Relaxed surfaces of Ge8AsTe (Cmc21)

Miller indices refer to the conventional cell with roughly a = 4.0 Å, b = 13.2 Å, c = 38.5 Å. A slab's termination, or an adsorbate's site, needn't be the most stable one. Unless it was free, the lattice is the bulk crystal's, which may come from another functional.

A (001) slab (4 As, 32 Ge and 4 Te atoms), relaxed in r2SCAN+D4 with the first 30 atoms held:
40
Lattice="3.9411 0 0 1.9705 6.6321 0 0 0 50.4117" pbc="T T F"
Ge 3.941 5.35 12.022
Ge 3.941 2.929 12.389
Ge 1.971 2.319 13.683
Ge 3.941 6.552 14.153
Ge 1.971 5.94 15.449
Ge 1.971 3.521 15.815
Ge 3.941 2.909 17.105
Ge 3.941 0.512 17.588
Ge 3.941 6.534 18.887
Ge 3.941 4.109 19.23
Ge 1.971 3.492 20.516
Ge 1.971 1.09 21.043
As 3.941 0.668 22.518
Ge 1.971 4.855 22.539
Te 3.941 4.149 24.079
Te 1.971 1.366 26.333
Ge 3.941 2.031 27.903
As 3.941 4.479 27.967
Ge 1.971 4.884 29.442
Ge 3.941 0.662 29.934
Ge 1.971 1.283 31.225
Ge 1.971 3.703 31.591
Ge 3.941 4.313 32.885
Ge 1.971 0.08 33.356
Ge 3.941 0.692 34.652
Ge 3.941 3.111 35.018
Ge 1.971 3.723 36.308
Ge 1.971 6.12 36.79
Ge 1.971 0.098 38.09
Ge 1.971 2.523 38.433
Te 3.941 5.251 7.149
Ge 1.971 4.603 8.713
As 1.971 2.16 8.763
Ge 3.941 1.747 10.236
Ge 1.971 5.973 10.738
Ge 3.941 3.142 39.721
Ge 3.941 5.545 40.239
Ge 3.941 1.773 41.747
As 1.971 5.962 41.71
Te 1.971 2.427 43.308

A (010) slab (8 As, 64 Ge and 8 Te atoms), relaxed in r2SCAN+D4 with the first 40 atoms held:
80
Lattice="3.9411 0 0 0 38.4054 0 0 0 29.7045" pbc="T T F"
Ge 0 4.715 11.712
Ge 0 9.415 11.741
Ge 0 27.328 11.943
Ge 0 32.044 11.923
Ge 1.971 6 12.329
Te 1.971 1.151 12.369
Ge 1.971 30.75 12.533
As 1.971 35.669 12.699
Ge 0 16.53 12.821
Ge 0 2.692 13.075
Ge 0 34.194 13.104
Te 1.971 18.1 13.486
Ge 1.971 13.208 13.57
Ge 1.971 23.39 13.762
Ge 0 9.781 14.161
Ge 0 14.499 14.19
As 0 21.915 14.184
Ge 0 26.846 14.34
Ge 1.971 6.343 14.754
Ge 1.971 11.077 14.772
Ge 1.971 30.28 14.933
Ge 1.971 25.546 14.95
Ge 0 7.643 15.365
As 0 2.713 15.52
Ge 0 28.984 15.544
Ge 0 33.702 15.514
Ge 1.971 4.187 15.942
Ge 1.971 32.411 16.135
Te 1.971 37.303 16.219
Ge 0 14.992 16.601
Ge 0 21.894 16.629
Ge 0 35.733 16.883
As 1.971 16.466 17.005
Ge 1.971 11.548 17.171
Te 1.971 20.354 17.336
Ge 1.971 25.203 17.375
Ge 0 8.125 17.761
Ge 0 12.842 17.781
Ge 0 23.918 17.993
Ge 0 28.618 17.963
Ge 1.971 27.246 7.28
As 1.971 22.354 7.677
Ge 0 23.82 7.791
Ge 0 26.168 8.301
Ge 1.971 33.988 8.538
Ge 1.971 29.14 8.91
Ge 0 30.546 8.923
Ge 0 32.865 9.526
Ge 1.971 15.121 9.592
Te 0 37.466 9.805
Ge 1.971 21.825 10.111
Ge 1.971 35.801 10.225
As 0 16.439 10.39
Te 0 20.198 10.571
Ge 0 25.188 10.655
Ge 1.971 8.132 10.986
Ge 1.971 13.102 11.04
Ge 0 11.721 11.066
Ge 1.971 28.627 11.332
Ge 1.971 23.935 11.365
Ge 1.971 4.732 18.34
Ge 1.971 9.424 18.372
Ge 0 30.924 18.638
Ge 1.971 27.335 18.718
Ge 1.971 32.305 18.664
Ge 0 5.986 19.05
Te 0 0.996 19.133
As 0 35.642 19.314
Ge 1.971 16.599 19.479
Ge 1.971 2.622 19.593
Te 0 18.263 19.9
Ge 1.971 34.324 20.113
Ge 0 13.662 20.179
Ge 1.971 9.937 20.794
Ge 0 11.343 20.782
Ge 1.971 14.785 21.166
Ge 0 6.965 21.403
Ge 0 4.617 21.914
As 1.971 3.151 22.027
Ge 1.971 8.043 22.425

A (011) slab (8 As, 64 Ge and 8 Te atoms), relaxed in r2SCAN+D4 with the first 52 atoms held:
80
Lattice="3.9411 0 0 0 40.6315 0 0 0 31.1607" pbc="T T F"
Ge 0 40.41 11.469
Ge 1.971 34.561 11.614
Ge 0 12.96 11.845
Ge 1.971 14.379 12.002
Ge 1.971 36.969 12.055
Ge 0 31.141 12.173
Ge 0 18.561 12.492
Ge 1.971 27.77 12.548
Ge 0 33.541 12.614
Ge 1.971 19.984 12.657
Ge 1.971 30.128 13.176
Te 1.971 3.734 13.399
Ge 1.971 9.927 13.509
Ge 0 11.343 13.673
Te 0 26.545 13.719
Ge 0 0.1 13.909
Ge 1.971 15.515 14.169
Ge 0 16.939 14.324
Ge 0 2.467 14.539
Ge 1.971 37.307 14.476
As 0 22.762 14.676
Ge 1.971 21.236 14.775
Ge 1.971 39.714 14.916
Ge 0 33.868 15.037
Te 0 6.773 15.293
Ge 1.971 8.459 15.458
Ge 0 36.282 15.477
Ge 1.971 30.413 15.619
Ge 0 12.459 15.853
Ge 1.971 13.887 16.005
Ge 1.971 32.838 16.038
Ge 0 18.167 16.438
As 0 29.157 16.499
Ge 1.971 19.59 16.592
As 0 3.206 16.874
Ge 0 23.622 16.969
Te 1.971 25.323 17.084
Ge 1.971 40.158 17.324
Ge 1.971 1.944 17.738
Ge 0 10.809 17.68
As 1.971 9.277 17.762
Ge 0 36.726 17.883
Ge 1.971 15.125 18.113
Ge 0 16.544 18.271
Ge 0 39.134 18.323
Ge 1.971 33.306 18.442
Ge 1.971 20.726 18.761
Ge 0 29.935 18.817
Ge 0 22.149 18.926
Ge 1.971 35.706 18.883
Ge 0 32.293 19.445
Ge 0 12.092 19.777
Ge 1.971 38.78 7.229
Te 0 1.887 7.41
Ge 1.971 0.402 8.247
Ge 0 19.179 8.155
Ge 1.971 31.89 8.286
As 1.971 20.704 8.442
Ge 0 37.971 8.473
Ge 0 35.582 8.71
Ge 1.971 34.238 9.16
Ge 0 31.226 9.634
Ge 0 28.815 9.745
Ge 0 17.655 10.133
As 1.971 27.37 10.101
As 1.971 1.035 10.648
Ge 1.971 16.35 10.6
Ge 1.971 21.509 10.728
Ge 0 37.959 11.011
Te 0 23.184 11.103
Te 1.971 28.635 19.906
Ge 1.971 13.506 20.024
Ge 1.971 18.863 20.241
Ge 0 17.545 20.59
Te 1.971 8.762 21.599
Ge 0 10.456 21.619
Ge 1.971 14.945 22.069
Ge 0 16.284 22.723
Ge 1.971 12.921 23.376
As 0 11.539 23.871

A (021) slab (8 As, 64 Ge and 8 Te atoms), relaxed in r2SCAN+D4 with the first 38 atoms held:
80
Lattice="3.9411 0 0 1.9705 38.9739 0 0 0 28.5207" pbc="T T F"
Ge 3.941 16.432 11.374
Te 1.971 2.969 11.85
Ge 3.941 11.778 12.148
Ge 3.941 4.607 12.285
Ge 1.971 13.159 12.53
Ge 3.941 24.135 12.519
Ge 1.971 27.522 12.691
Ge 3.941 30.987 12.689
Ge 1.971 34.464 12.69
As 3.941 38.168 12.838
Ge 1.971 8.491 13.318
Te 1.971 22.737 13.477
Ge 3.941 26.36 13.518
Ge 1.971 29.82 13.512
Ge 3.941 33.293 13.511
Ge 1.971 36.784 13.487
Ge 3.941 9.876 13.698
Ge 3.941 17.328 13.665
As 1.971 18.849 13.813
As 3.941 5.044 14.69
Ge 1.971 14.031 14.814
Ge 1.971 6.569 14.855
Ge 3.941 15.41 15.195
Ge 1.971 36.709 15.947
Te 1.971 1.403 16.028
Ge 3.941 10.759 15.978
Ge 3.941 26.249 15.975
Ge 1.971 29.753 15.956
Ge 3.941 33.237 15.955
Ge 1.971 19.329 16.215
Ge 1.971 12.134 16.361
Te 3.941 20.99 16.602
As 1.971 24.868 16.642
Ge 3.941 28.576 16.779
Ge 1.971 32.065 16.779
Ge 3.941 35.542 16.778
Ge 1.971 38.943 16.95
Ge 1.971 7.497 17.132
As 3.941 17.397 7.494
Ge 3.941 12.498 7.892
Ge 1.971 15.968 7.857
Ge 1.971 13.73 8.719
Ge 3.941 28.856 8.969
Ge 3.941 35.762 9.022
Te 3.941 0.429 9.697
Ge 3.941 10.915 9.819
Ge 3.941 18.326 9.803
Ge 1.971 25.595 9.899
Te 1.971 20.008 9.979
As 3.941 24.115 10.029
Ge 1.971 32.427 10.008
Ge 1.971 9.546 10.092
Ge 1.971 27.989 10.201
Ge 3.941 31.032 10.205
Ge 1.971 34.822 10.193
Ge 3.941 6.088 10.297
Ge 3.941 37.834 10.39
Ge 1.971 15.069 10.885
Ge 1.971 7.365 11.078
Ge 3.941 16.58 17.427
Ge 3.941 8.86 17.619
Ge 1.971 17.856 18.202
Ge 3.941 14.399 18.405
Te 3.941 3.957 18.534
Ge 1.971 5.633 18.727
Ge 1.971 13.027 18.673
Ge 1.971 25.191 19.099
Ge 3.941 28.21 19.28
Ge 1.971 31.993 19.255
Ge 3.941 35.019 19.272
Ge 3.941 30.601 19.449
As 1.971 38.891 19.427
Ge 3.941 37.409 19.516
Ge 3.941 10.217 19.777
Te 3.941 23.64 19.808
Ge 1.971 27.27 20.44
Ge 1.971 34.158 20.499
Ge 1.971 11.45 20.606
Ge 3.941 7.994 20.674
As 1.971 6.565 21.037
